Relaxed point defects in Cu2ZnSiTeSe3 (Cm)

Each is one defect in a periodic cell, named by the atoms that it adds and removes. Nearby atoms may have rearranged, and its site needn't be the most stable one. Unless it was free, the lattice is the bulk crystal's, which may come from another functional.

Ni in place of one Cu atom (Cu11NiSe18Si6Te6Zn6, charge +1, atomic moments summing to 1.8 μB), relaxed in r2SCAN:
48
Lattice="7.9517 -3.9651 -5.6459 4.0701 -7.9302 5.6434 -4.0701 -7.9302 -5.6434" pbc="T T T"
Se 3.999 -7.93 -7.145
Te 3.846 -11.913 -7.047
Cu -0.066 -10.046 -5.66
Cu 3.958 -14.019 -5.639
Cu 3.931 -9.811 -5.643
Cu 3.92 -6.069 -5.626
Se 6.024 -17.947 -4.366
Se 1.935 -13.979 -4.331
Se 5.951 -13.757 -4.315
Se -2.062 -10.035 -4.32
Se 5.939 -10.028 -4.323
Se 1.925 -9.805 -4.319
Se 1.903 -6.064 -4.318
Se -2.071 -5.82 -4.264
Se 5.943 -5.834 -4.332
Zn 2.046 -3.962 -2.954
Zn 6.062 -15.851 -2.95
Si 9.896 -15.814 -2.903
Zn 2.05 -11.893 -2.943
Si 5.886 -11.889 -2.928
Zn -1.978 -7.962 -2.916
Si 1.881 -7.935 -2.935
Zn 6.038 -7.937 -2.949
Si 9.888 -7.942 -2.943
Si 5.929 -3.975 -2.949
Se 4.086 -3.954 -1.559
Se 4.057 -11.891 -1.511
Se 0.051 -7.936 -1.509
Se 8.068 -7.937 -1.53
Te 3.904 -15.874 -1.425
Te -0.107 -11.931 -1.39
Te 7.901 -11.904 -1.408
Te 3.898 -7.927 -1.421
Te -0.09 -3.938 -1.404
Ni 0.102 -14.076 -0.035
Cu 3.972 -13.778 -0.011
Cu 4.027 -10.02 0.002
Cu -0.005 -9.807 -0.014
Cu 8.06 -9.796 -0.004
Cu -0.011 -6.054 -0.016
Cu 4.011 -5.82 -0.027
Cu -0.003 -1.815 -0.01
Se 2.003 -10.027 1.306
Se 6.037 -9.794 1.306
Se 2.002 -5.822 1.298
Zn 2.023 -7.92 2.65
Si 5.979 -7.922 2.677
Se 4.082 -7.94 4.058

Ni in place of one Cu atom (Cu11NiSe18Si6Te6Zn6, atomic moments summing to 0.9 μB), loosely relaxed in r2SCAN:
48
Lattice="7.9517 -3.9651 -5.6459 4.0701 -7.9302 5.6434 -4.0701 -7.9302 -5.6434" pbc="T T T"
Se 3.993 -7.934 -7.16
Te 3.84 -11.9 -7.059
Cu -0.07 -10.022 -5.653
Cu 3.954 -14.001 -5.65
Cu 3.931 -9.807 -5.646
Cu 3.943 -6.072 -5.628
Se 5.948 -17.949 -4.339
Se 1.938 -13.988 -4.34
Se 5.952 -13.759 -4.328
Se -2.065 -10.035 -4.306
Se 5.943 -10.025 -4.331
Se 1.926 -9.802 -4.315
Se 1.928 -6.066 -4.314
Se -2.082 -5.82 -4.345
Se 5.949 -5.825 -4.317
Zn 6.039 -15.864 -2.949
Si 9.893 -15.858 -2.929
Zn 2.04 -11.902 -2.945
Si 5.895 -11.892 -2.943
Si 9.894 -7.951 -2.936
Zn -1.982 -7.916 -2.95
Si 1.882 -7.935 -2.931
Zn 6.045 -7.932 -2.948
Zn 2.04 -3.967 -2.94
Si 5.897 -3.953 -2.932
Se 4.069 -11.898 -1.528
Se 0.048 -7.947 -1.517
Se 8.067 -7.935 -1.524
Se 4.065 -3.962 -1.523
Te 3.897 -15.864 -1.427
Te -0.094 -11.96 -1.397
Te 7.901 -11.911 -1.419
Te 3.902 -7.944 -1.423
Te -0.105 -3.94 -1.416
Ni 0.005 -14.065 0.001
Cu 4.001 -13.766 -0.009
Cu 4.019 -10.04 0.004
Cu 0.004 -9.835 -0.024
Cu 8.016 -9.811 -0.012
Cu -0.009 -6.055 -0.029
Cu 4.002 -5.844 -0.017
Cu -0.004 -1.81 -0.02
Se 2.004 -10.032 1.32
Se 6.012 -9.803 1.327
Se 1.994 -5.839 1.305
Zn 2.076 -7.935 2.689
Si 5.967 -7.92 2.693
Se 4.111 -7.884 4.103

Ni in place of one Cu atom (Cu23NiSe36Si12Te12Zn12, charge -1), relaxed in r2SCAN:
96
Lattice="-12.0846 0 -5.6418 -0.1256 7.9302 -11.2885 -0.1256 -7.9302 -11.2885" pbc="T T T"
Zn -10.256 0.05 -25.549
Se -8.22 0.002 -24.106
Te -4.358 0.006 -23.993
Cu -12.268 -2.083 -22.585
Cu -8.27 -1.857 -22.578
Cu -8.252 1.862 -22.578
Cu -12.269 2.097 -22.591
Se -6.261 -2.088 -21.261
Se -10.268 1.876 -21.262
Se -6.249 2.098 -21.255
Se -10.273 -1.866 -21.248
Si -10.333 0.007 -19.872
Zn -6.176 0.006 -19.874
Si -2.323 0.045 -19.891
Zn -10.19 3.967 -19.885
Zn -10.226 -3.969 -19.846
Se -8.157 -3.966 -18.454
Se -12.162 -0.001 -18.451
Se -8.161 3.967 -18.455
Se -4.163 0.002 -18.45
Te -0.3 0.006 -18.37
Te -4.301 3.966 -18.358
Te -4.311 -3.966 -18.348
Te -8.32 0.001 -18.348
Ni -12.191 -6.054 -16.923
Cu -8.218 -5.825 -16.917
Cu -8.201 -2.104 -16.933
Cu -4.198 -1.861 -16.936
Cu -12.205 1.875 -16.94
Cu -4.188 1.87 -16.935
Cu -8.203 2.101 -16.934
Cu -8.199 5.837 -16.935
Se -10.264 -5.843 -15.673
Se -6.198 -6.057 -15.61
Se -10.209 -2.094 -15.613
Se -2.194 -2.07 -15.626
Se -6.201 -1.87 -15.606
Se -6.198 1.876 -15.612
Se -10.208 2.097 -15.604
Se -2.186 2.099 -15.613
Se -10.208 5.846 -15.615
Se -6.194 6.063 -15.61
Si -10.262 -3.998 -14.245
Zn -6.103 -3.968 -14.215
Si -2.215 -3.943 -14.208
Zn -10.126 -0.011 -14.235
Si -6.26 0.003 -14.224
Zn -2.099 0.003 -14.242
Si -10.269 3.981 -14.229
Zn -6.118 3.972 -14.231
Si -2.249 3.972 -14.228
Se -12.1 -3.966 -12.821
Se -4.076 -3.965 -12.81
Se -8.093 0.003 -12.807
Se -12.095 3.967 -12.804
Se -4.085 3.968 -12.811
Te -8.246 -3.969 -12.705
Te -4.245 -0.002 -12.705
Te -8.258 3.967 -12.699
Te -0.239 3.983 -12.705
Te -0.232 -4.029 -12.639
Cu -4.097 -5.832 -11.277
Cu -12.141 -2.111 -11.294
Cu -4.118 -2.105 -11.289
Cu -8.135 -1.871 -11.293
Cu -0.125 -1.888 -11.304
Cu -8.141 1.865 -11.282
Cu -12.144 2.102 -11.276
Cu -4.127 2.099 -11.29
Cu -4.121 5.838 -11.289
Cu -0.125 6.103 -11.301
Se -2.051 -6.05 -10.041
Se -6.132 -2.093 -9.969
Se -10.14 -1.882 -9.974
Se -2.121 -1.872 -9.963
Se -10.142 1.871 -9.954
Se -2.124 1.878 -9.965
Se -6.132 2.098 -9.965
Se -2.125 6.065 -9.962
Si -6.196 -3.964 -8.577
Zn -2.031 -4.014 -8.622
Si -10.242 -0.007 -8.557
Zn -6.064 -0.003 -8.579
Si -2.188 -0.002 -8.581
Si -6.203 3.973 -8.579
Zn -2.039 3.982 -8.589
Se -4.024 0.006 -7.165
Te -8.2 0.008 -7.057
Te -0.177 0.003 -7.053
Se -12.042 0.082 -7.095
Cu -4.062 -1.867 -5.648
Cu -4.058 1.87 -5.635
Se -2.062 -2.086 -4.32
Se -2.062 2.105 -4.31
Si -6.126 0.006 -2.929
Zn -1.931 0.017 -2.92

Pt in place of one Cu atom (Cu11PtSe18Si6Te6Zn6, charge +1), relaxed in r2SCAN:
48
Lattice="7.9517 -3.9651 -5.6459 4.0701 -7.9302 5.6434 -4.0701 -7.9302 -5.6434" pbc="T T T"
Se 3.982 -7.915 -7.121
Te 3.827 -11.876 -7.034
Cu 3.954 -13.991 -5.656
Cu 7.918 -13.815 -5.671
Cu -0.078 -10.016 -5.661
Cu 7.923 -10.021 -5.68
Cu 3.918 -9.786 -5.619
Cu 3.941 -6.054 -5.595
Se 1.94 -14 -4.351
Se 5.885 -17.918 -4.261
Se 5.938 -13.77 -4.304
Se -2.057 -10.021 -4.287
Se 5.939 -10.023 -4.316
Se 1.908 -9.793 -4.306
Se 1.932 -6.056 -4.279
Se -2.017 -5.806 -4.261
Se 5.954 -5.799 -4.294
Zn 2.057 -11.914 -2.97
Zn 6.017 -15.843 -2.891
Si 9.886 -15.843 -2.882
Si 5.898 -11.891 -2.933
Si 9.877 -7.959 -2.94
Zn -2.004 -7.913 -2.914
Si 1.889 -7.937 -2.91
Zn 6.044 -7.925 -2.944
Zn 2.029 -3.956 -2.912
Si 5.878 -3.932 -2.897
Se 4.062 -11.904 -1.532
Se 0.039 -7.959 -1.488
Se 8.069 -7.933 -1.515
Se 4.047 -3.973 -1.492
Te 3.861 -15.837 -1.386
Te -0.073 -11.971 -1.398
Te 7.909 -11.91 -1.411
Te 3.908 -7.946 -1.405
Te -0.102 -3.892 -1.347
Pt 0.013 -14.174 -0.076
Cu 4.028 -13.728 0.015
Cu 4.007 -10.053 -0.008
Cu 8.003 -9.805 -0.023
Cu 4 -5.848 -0.005
Cu 0.001 -1.698 -0.007
Se 1.982 -10.078 1.292
Se 6.011 -9.837 1.303
Se 1.982 -5.833 1.291
Zn 1.973 -7.959 2.584
Si 5.99 -7.946 2.65
Se 4.05 -7.969 3.941

Pt in place of one Cu atom (Cu11PtSe18Si6Te6Zn6, charge -1), relaxed in r2SCAN:
48
Lattice="7.9517 -3.9651 -5.6459 4.0701 -7.9302 5.6434 -4.0701 -7.9302 -5.6434" pbc="T T T"
Te 3.816 -11.87 -7.092
Se 4.065 -7.915 -7.133
Cu 3.948 -13.953 -5.658
Cu -0.074 -9.984 -5.704
Cu 7.968 -9.937 -5.62
Cu 3.922 -9.796 -5.642
Cu 3.968 -6.057 -5.611
Pt 7.687 -17.428 -5.074
Se 5.963 -13.749 -4.376
Se 5.553 -18.181 -4.321
Se 1.947 -14.014 -4.331
Se -2.059 -9.969 -4.327
Se 5.937 -10.04 -4.335
Se 1.918 -9.79 -4.321
Se 1.94 -6.056 -4.327
Se 5.966 -5.918 -4.298
Se -1.993 -5.775 -4.272
Zn 6.449 -16.012 -3.303
Zn 2.028 -11.921 -2.956
Si 5.892 -11.927 -2.974
Zn 6.051 -7.981 -2.947
Zn -1.967 -7.889 -2.941
Si 1.9 -7.92 -2.937
Si 5.823 -4.068 -2.896
Zn 2.048 -3.985 -2.917
Te 4.063 -15.887 -1.573
Se 4.063 -11.927 -1.545
Te 7.891 -11.927 -1.452
Se 8.076 -7.894 -1.529
Se 0.08 -7.835 -1.521
Te -0.077 -11.801 -1.403
Te 3.907 -7.97 -1.414
Se 4.02 -4.051 -1.438
Te -0.055 -3.862 -1.362
Cu 7.739 -9.798 -0.16
Cu 4.019 -13.852 -0.076
Cu 3.951 -10.082 -0.005
Cu 0.041 -9.678 -0.021
Cu 0.009 -1.71 -0.019
Cu 3.975 -5.915 0.061
Se 1.998 -9.98 1.375
Se 5.917 -9.822 1.354
Se 1.989 -5.811 1.385
Si 5.99 -7.936 2.744
Si 1.986 -3.909 2.726
Si 2.018 -11.858 2.759
Zn 2.194 -7.903 2.789
Se 4.204 -7.743 4.191

Pt in place of one Cu atom (Cu23PtSe36Si12Te12Zn12, atomic moments summing to 0.8 μB), relaxed in r2SCAN:
96
Lattice="-12.0846 0 -5.6418 -0.1256 7.9302 -11.2885 -0.1256 -7.9302 -11.2885" pbc="T T T"
Zn -10.264 0.032 -25.533
Se -8.235 0.005 -24.098
Te -4.373 0.002 -24.006
Cu -8.272 -1.861 -22.579
Cu -8.28 1.861 -22.572
Se -6.264 -2.078 -21.267
Se -10.281 -1.876 -21.254
Se -10.287 1.868 -21.245
Se -6.291 2.09 -21.245
Zn -10.179 -3.987 -19.893
Si -10.339 -0.006 -19.863
Zn -6.185 0.003 -19.866
Si -2.346 0.029 -19.853
Zn -10.197 3.968 -19.88
Se -8.155 -3.957 -18.472
Se -8.176 3.97 -18.455
Te -4.31 -3.96 -18.364
Se -12.172 -0.029 -18.441
Se -4.168 -0.014 -18.425
Te -0.312 0.014 -18.357
Te -8.327 -0.002 -18.344
Te -4.337 3.965 -18.339
Pt -12.181 -6.266 -16.959
Cu -8.159 -5.807 -16.95
Cu -8.203 -2.102 -16.934
Cu -0.19 -2.09 -16.949
Cu -4.192 -1.884 -16.918
Cu -4.195 1.865 -16.925
Cu -8.206 2.103 -16.938
Cu -0.194 2.099 -16.93
Cu -8.207 5.845 -16.95
Se -6.179 -6.061 -15.618
Se -10.138 -5.796 -15.604
Se -10.206 -2.088 -15.61
Se -2.18 -2.106 -15.599
Se -6.204 -1.877 -15.608
Se -6.206 1.876 -15.612
Se -10.215 2.107 -15.621
Se -2.194 2.084 -15.601
Se -10.216 5.86 -15.625
Se -6.214 6.071 -15.613
Si -10.246 -3.951 -14.209
Zn -6.115 -3.972 -14.236
Si -2.25 -3.989 -14.22
Zn -10.132 0.008 -14.244
Si -6.268 0.001 -14.23
Zn -2.116 -0.007 -14.225
Si -10.279 3.983 -14.24
Zn -6.124 3.976 -14.238
Si -2.265 3.964 -14.228
Se -12.096 -3.975 -12.814
Se -4.088 -3.973 -12.813
Se -8.102 0.001 -12.821
Se -12.108 3.975 -12.822
Se -4.097 3.972 -12.814
Te -8.232 -3.967 -12.693
Te -0.214 -4.047 -12.684
Te -4.258 -0.003 -12.706
Te -8.266 3.979 -12.719
Te -0.253 4.006 -12.701
Cu -4.168 -5.837 -11.301
Cu -12.14 -2.109 -11.306
Cu -4.125 -2.107 -11.296
Cu -8.11 -1.866 -11.309
Cu -0.131 -1.92 -11.305
Cu -8.125 1.873 -11.316
Cu -0.125 1.88 -11.317
Cu -12.139 2.099 -11.319
Cu -4.133 2.1 -11.301
Cu -4.128 5.839 -11.293
Cu -0.138 6.171 -11.303
Se -6.128 -2.094 -9.966
Se -10.12 -1.896 -10.014
Se -2.131 -1.88 -9.967
Se -10.134 1.876 -10.007
Se -2.129 1.878 -9.982
Se -6.137 2.101 -9.976
Se -2.139 6.087 -9.962
Se -2.211 -6.027 -9.928
Si -6.214 -3.965 -8.578
Zn -2.059 -3.959 -8.564
Si -10.192 -0.013 -8.649
Zn -6.075 0.003 -8.59
Si -2.199 0.004 -8.598
Si -6.198 3.978 -8.596
Zn -2.049 3.98 -8.605
Se -4.035 0.002 -7.186
Te -8.217 0.016 -7.069
Te -0.187 -0.005 -7.074
Cu -4.104 -1.858 -5.666
Cu -4.067 1.864 -5.676
Se -2.089 -2.133 -4.378
Se -2.066 2.106 -4.363
Zn -2.074 -0.018 -3.062
Si -6.146 0.007 -2.932
Se -0.02 -0.064 -1.705

Fe in place of one Cu atom (Cu11FeSe18Si6Te6Zn6, charge +1, atomic moments summing to 3.7 μB), loosely relaxed in r2SCAN:
48
Lattice="7.9517 -3.9651 -5.6459 4.0701 -7.9302 5.6434 -4.0701 -7.9302 -5.6434" pbc="T T T"
Se 4.005 -7.931 -7.153
Te 3.843 -11.903 -7.047
Cu 3.962 -13.999 -5.636
Cu -0.059 -10.049 -5.645
Cu 3.941 -9.806 -5.645
Cu 3.923 -6.073 -5.624
Cu 7.94 -5.811 -5.645
Se 5.928 -17.949 -4.288
Se 1.938 -13.981 -4.342
Se 5.96 -13.748 -4.327
Se -2.066 -10.034 -4.327
Se 5.944 -10.025 -4.327
Se 1.935 -9.796 -4.327
Se 1.913 -6.066 -4.318
Se -2.051 -5.835 -4.279
Se 5.937 -5.838 -4.326
Zn 2.084 -11.888 -2.974
Si 9.857 -7.939 -2.961
Zn 2.044 -3.968 -2.952
Zn 6.06 -15.802 -2.923
Si 9.903 -15.811 -2.91
Si 5.902 -11.883 -2.936
Zn -1.974 -7.977 -2.909
Si 1.88 -7.934 -2.934
Zn 6.033 -7.94 -2.948
Si 5.902 -4.006 -2.909
Te -0.103 -11.864 -1.469
Se 4.073 -11.901 -1.524
Se 0.054 -7.937 -1.512
Se 8.06 -7.923 -1.525
Se 4.063 -3.972 -1.528
Te 3.917 -15.88 -1.416
Te 7.91 -11.913 -1.413
Te 3.895 -7.935 -1.427
Te -0.092 -3.951 -1.419
Fe 0 -14.031 -0.01
Cu 3.997 -13.782 -0.021
Cu 4.035 -10.031 -0.017
Cu 0.02 -9.795 0.005
Cu 8.025 -9.799 -0.032
Cu -0.01 -6.055 -0.014
Cu 4.001 -5.844 -0.018
Se 2.027 -10.019 1.308
Se 6.029 -9.798 1.308
Se 1.997 -5.833 1.303
Zn 2.043 -7.922 2.667
Si 6.018 -7.922 2.665
Se 4.131 -7.967 4.062

Fe in place of one Cu atom (Cu11FeSe18Si6Te6Zn6, charge +3, atomic moments summing to 3.7 μB), loosely relaxed in r2SCAN:
48
Lattice="7.9517 -3.9651 -5.6459 4.0701 -7.9302 5.6434 -4.0701 -7.9302 -5.6434" pbc="T T T"
Se 3.991 -7.929 -7.167
Te 3.854 -11.9 -7.03
Cu 3.945 -9.781 -5.653
Cu 3.964 -14.016 -5.647
Cu -0.059 -10.068 -5.647
Cu 3.93 -6.086 -5.641
Cu 7.946 -5.802 -5.648
Se 5.927 -17.955 -4.286
Se 1.945 -13.989 -4.341
Se 5.959 -13.75 -4.329
Se -2.063 -10.033 -4.327
Se 5.946 -10.027 -4.327
Se 1.945 -9.796 -4.321
Se 1.926 -6.062 -4.318
Se -2.043 -5.841 -4.274
Se 5.945 -5.841 -4.327
Zn 2.066 -11.893 -2.98
Zn 6.015 -7.941 -2.955
Si 9.879 -7.936 -2.955
Zn 2.019 -3.964 -2.956
Zn 6.038 -15.808 -2.94
Si 9.914 -15.817 -2.913
Si 5.902 -11.888 -2.936
Zn -1.972 -7.982 -2.914
Si 1.88 -7.929 -2.932
Si 5.903 -4.007 -2.914
Se 4.06 -11.902 -1.527
Se 0.05 -7.936 -1.514
Se 8.053 -7.919 -1.538
Se 4.049 -3.969 -1.533
Te 3.919 -15.881 -1.401
Te -0.091 -11.863 -1.449
Te 7.919 -11.906 -1.398
Te 3.904 -7.936 -1.403
Te -0.091 -3.955 -1.401
Fe 0.007 -14.038 -0.001
Cu 4.001 -13.767 -0.023
Cu 4.033 -10.051 -0.016
Cu 0.021 -9.782 0.005
Cu 8.028 -9.773 -0.041
Cu -0.013 -6.069 -0.019
Cu 3.999 -5.818 -0.021
Se 2.025 -10.02 1.31
Se 6.037 -9.799 1.309
Se 1.995 -5.831 1.304
Zn 2.044 -7.923 2.657
Si 6.004 -7.927 2.673
Se 4.121 -7.965 4.065

Fe in place of one Cu atom (Cu11FeSe18Si6Te6Zn6, charge -1, atomic moments summing to 2.3 μB), relaxed in r2SCAN:
48
Lattice="7.9517 -3.9651 -5.6459 4.0701 -7.9302 5.6434 -4.0701 -7.9302 -5.6434" pbc="T T T"
Se 4.002 -7.931 -7.166
Te 3.839 -11.898 -7.081
Cu 3.96 -13.982 -5.657
Cu 3.938 -9.809 -5.655
Fe 7.936 -17.966 -5.635
Cu -0.071 -10.015 -5.645
Cu 3.943 -6.072 -5.637
Cu 7.929 -5.813 -5.639
Se 5.925 -17.948 -4.326
Se 1.955 -13.92 -4.339
Se 5.962 -13.759 -4.332
Se -2.081 -9.99 -4.323
Se 5.943 -10.026 -4.325
Se 1.94 -9.821 -4.325
Se 1.937 -6.023 -4.321
Se -2.044 -5.852 -4.305
Se 5.93 -5.844 -4.299
Zn 2.038 -11.889 -2.971
Si 1.878 -7.926 -2.967
Zn 2.041 -3.976 -2.957
Zn 6.036 -15.85 -2.94
Si 5.884 -11.898 -2.94
Zn -1.964 -7.929 -2.947
Zn 6.037 -7.939 -2.928
Si 5.863 -3.968 -2.917
Te 3.874 -15.871 -1.453
Se 4.057 -11.909 -1.535
Te 7.916 -11.925 -1.45
Se 0.061 -7.916 -1.516
Se 8.077 -7.922 -1.526
Se 4.045 -3.979 -1.496
Te -0.079 -11.881 -1.4
Te 3.885 -7.956 -1.413
Te -0.097 -3.955 -1.397
Cu 8.028 -9.817 -0.066
Cu 4.009 -13.782 -0.019
Cu 4.047 -10.061 0.006
Cu 0.035 -9.774 0.004
Cu 0.017 -6.056 0.012
Cu 4.005 -5.858 0.008
Se 2.033 -10.018 1.326
Se 6.054 -9.893 1.3
Se 2.009 -5.847 1.343
Si 5.933 -7.937 2.624
Si 1.963 -11.889 2.709
Zn 2.111 -7.936 2.692
Si 1.968 -3.945 2.696
Se 4.113 -7.931 4.134

Fe in place of one Cu atom (Cu11FeSe18Si6Te6Zn6, atomic moments summing to 2.8 μB), loosely relaxed in r2SCAN:
48
Lattice="7.9517 -3.9651 -5.6459 4.0701 -7.9302 5.6434 -4.0701 -7.9302 -5.6434" pbc="T T T"
Se 3.997 -7.931 -7.163
Te 3.841 -11.902 -7.06
Cu 3.941 -9.806 -5.652
Cu 3.958 -13.999 -5.645
Cu -0.064 -10.027 -5.644
Cu 3.939 -6.071 -5.631
Cu 7.935 -5.836 -5.649
Se 5.933 -17.958 -4.335
Se 1.943 -13.99 -4.335
Se 5.956 -13.755 -4.323
Se -2.076 -10.022 -4.331
Se 5.944 -10.026 -4.324
Se 1.938 -9.792 -4.325
Se 1.928 -6.064 -4.32
Se -2.054 -5.842 -4.314
Se 5.938 -5.83 -4.316
Zn 6.054 -15.855 -2.954
Zn 2.05 -11.892 -2.954
Si 9.906 -15.852 -2.921
Si 5.901 -11.891 -2.935
Zn -1.971 -7.94 -2.941
Si 1.884 -7.93 -2.933
Zn 6.049 -7.931 -2.949
Zn 2.04 -3.967 -2.947
Si 5.884 -3.971 -2.917
Se 4.07 -11.901 -1.527
Se 0.055 -7.924 -1.521
Se 8.073 -7.93 -1.529
Se 4.052 -3.972 -1.511
Te 3.913 -15.871 -1.435
Te -0.095 -11.854 -1.433
Te 7.914 -11.911 -1.421
Te 3.906 -7.938 -1.426
Te -0.095 -3.964 -1.422
Fe 0.002 -13.998 -0.02
Cu 4.006 -13.779 -0.018
Cu 4.021 -10.036 -0.006
Cu 0.014 -9.778 0.003
Cu 8.014 -9.805 -0.029
Cu 0 -6.055 -0.006
Cu 4.004 -5.847 -0.007
Se 2.013 -10.031 1.322
Se 6.019 -9.807 1.31
Se 2 -5.836 1.318
Zn 2.091 -7.933 2.69
Si 5.973 -7.934 2.685
Si 1.947 -3.96 2.696
Se 4.129 -7.957 4.108

Ti in place of one Cu atom (Cu11Se18Si6Te6TiZn6, charge +1, atomic moments summing to 1.6 μB), loosely relaxed in r2SCAN:
48
Lattice="7.9517 -3.9651 -5.6459 4.0701 -7.9302 5.6434 -4.0701 -7.9302 -5.6434" pbc="T T T"
Se 4.004 -7.917 -7.14
Te 3.834 -11.884 -7.039
Cu 3.971 -13.991 -5.652
Cu 7.938 -10.009 -5.658
Cu -0.066 -10.038 -5.643
Cu 3.937 -9.79 -5.629
Cu 3.933 -6.061 -5.605
Cu 7.938 -5.775 -5.634
Se 1.949 -14 -4.364
Se 5.96 -13.746 -4.33
Se -2.07 -10.014 -4.327
Se 5.944 -10.017 -4.325
Se 1.929 -9.788 -4.327
Se 1.922 -6.063 -4.312
Se 5.94 -5.812 -4.31
Se 5.845 -17.94 -4.235
Se -1.954 -5.842 -4.199
Zn 2.086 -11.898 -2.999
Zn 6.035 -7.931 -2.953
Si 9.859 -7.933 -2.976
Zn 2.03 -3.966 -2.951
Zn 6.053 -15.765 -2.899
Si 9.922 -15.8 -2.871
Si 5.9 -11.88 -2.942
Zn -1.956 -8.003 -2.867
Si 1.885 -7.932 -2.928
Si 5.867 -4.001 -2.865
Se 4.068 -11.911 -1.538
Te -0.098 -11.809 -1.502
Se 0.072 -7.927 -1.492
Se 8.064 -7.915 -1.539
Se 4.028 -3.984 -1.493
Te 3.894 -15.876 -1.422
Te 7.914 -11.922 -1.428
Te 3.905 -7.944 -1.426
Te -0.082 -3.933 -1.387
Cu 8.028 -9.799 -0.079
Ti 0.01 -14.089 0.011
Cu 4.016 -13.782 -0.031
Cu 4.038 -10.045 -0.031
Cu 0.023 -9.781 0.015
Cu 4.003 -5.86 -0.008
Se 2.027 -10.052 1.293
Se 6.042 -9.827 1.269
Se 1.992 -5.831 1.294
Si 6.023 -7.954 2.619
Zn 2.009 -7.942 2.609
Se 4.115 -8.051 3.961

Ti in place of one Cu atom (Cu11Se18Si6Te6TiZn6, charge -1, atomic moments summing to 1.4 μB), loosely relaxed in r2SCAN:
48
Lattice="7.9517 -3.9651 -5.6459 4.0701 -7.9302 5.6434 -4.0701 -7.9302 -5.6434" pbc="T T T"
Te 3.848 -11.837 -7.067
Se 3.884 -7.813 -7.016
Cu 3.937 -13.93 -5.633
Cu -0.086 -10.059 -5.637
Cu 3.907 -9.748 -5.626
Cu 4.023 -5.966 -5.551
Ti 8.331 -17.63 -5.078
Se -2.125 -10.141 -4.372
Se -1.471 -6.324 -4.361
Se 5.887 -17.955 -4.327
Se 1.921 -13.962 -4.315
Se 5.944 -13.689 -4.325
Se 5.938 -9.987 -4.329
Se 1.902 -9.788 -4.301
Se 2.042 -6.026 -4.266
Se 6.015 -5.823 -4.292
Si 9.356 -15.94 -3.271
Zn 6.156 -15.813 -3.01
Zn 2.039 -11.881 -2.932
Si 5.904 -11.838 -2.926
Zn -1.956 -8.177 -2.93
Si 9.879 -7.977 -2.934
Si 1.876 -7.91 -2.917
Zn 6.033 -7.921 -2.946
Zn 1.87 -3.951 -2.861
Si 5.861 -3.983 -2.894
Te 3.988 -15.966 -1.551
Te -0.399 -3.953 -1.617
Se 4.074 -11.875 -1.507
Se 0.059 -7.897 -1.497
Se 8.056 -7.885 -1.504
Se 4.002 -3.999 -1.51
Te -0.09 -11.802 -1.406
Te 7.898 -11.835 -1.374
Te 3.902 -7.943 -1.412
Cu 4.365 -13.864 -0.267
Cu -0.049 -1.895 -0.163
Cu -0.038 -5.93 -0.088
Cu 3.944 -10.019 0.044
Cu 0.029 -9.688 0.033
Cu 7.923 -9.732 0.015
Cu 3.964 -5.854 0.025
Se 1.941 -5.859 1.327
Se 1.964 -9.869 1.375
Se 5.945 -9.764 1.37
Si 5.959 -7.886 2.738
Zn 2.125 -7.878 2.774
Se 4.168 -7.788 4.217

Ti in place of one Cu atom (Cu11Se18Si6Te6TiZn6, charge -3), loosely relaxed in r2SCAN:
48
Lattice="7.9517 -3.9651 -5.6459 4.0701 -7.9302 5.6434 -4.0701 -7.9302 -5.6434" pbc="T T T"
Zn 5.92 -12.217 -8.455
Te 3.734 -11.881 -7.124
Se 3.902 -7.823 -7.096
Cu 4.017 -13.92 -5.658
Cu -0.094 -10.074 -5.675
Cu 3.942 -9.786 -5.718
Cu 7.851 -5.905 -5.671
Cu 3.959 -6.028 -5.532
Se 6.099 -17.361 -4.465
Se 2.001 -13.989 -4.364
Se -2.113 -10.128 -4.361
Se 1.928 -9.757 -4.376
Se 6.007 -13.68 -4.32
Se 5.948 -10.006 -4.343
Se 1.931 -6.068 -4.296
Se 5.928 -5.993 -4.239
Se -1.642 -6.297 -4.149
Si 9.399 -15.85 -3.367
Zn 2.135 -11.899 -3.122
Si 5.666 -3.902 -3.072
Si 5.943 -11.84 -2.937
Zn 6.025 -7.993 -2.935
Si 1.888 -7.935 -2.928
Zn 1.943 -3.989 -2.852
Zn 5.975 -15.642 -2.812
Te 3.758 -15.98 -1.55
Se 4.072 -11.933 -1.562
Te -0.341 -3.897 -1.614
Te 0.036 -11.699 -1.539
Se 0.075 -7.893 -1.478
Se 8.099 -7.877 -1.538
Te 7.924 -11.885 -1.384
Te 3.906 -8.002 -1.392
Se 3.927 -4.099 -1.401
Cu 4.09 -13.905 -0.186
Cu 8.153 -9.75 -0.055
Cu -0.002 -5.887 -0.085
Cu 4.095 -10.117 0.037
Cu 0.138 -9.665 0.096
Cu 4.01 -5.936 0.095
Ti 0.39 -13.574 0.373
Se 6.163 -9.995 1.231
Se 2.117 -9.761 1.397
Se 1.97 -5.893 1.387
Si 5.657 -8.045 2.63
Si 1.95 -4.005 2.693
Zn 2.236 -7.842 2.922
Se 3.934 -7.651 4.702
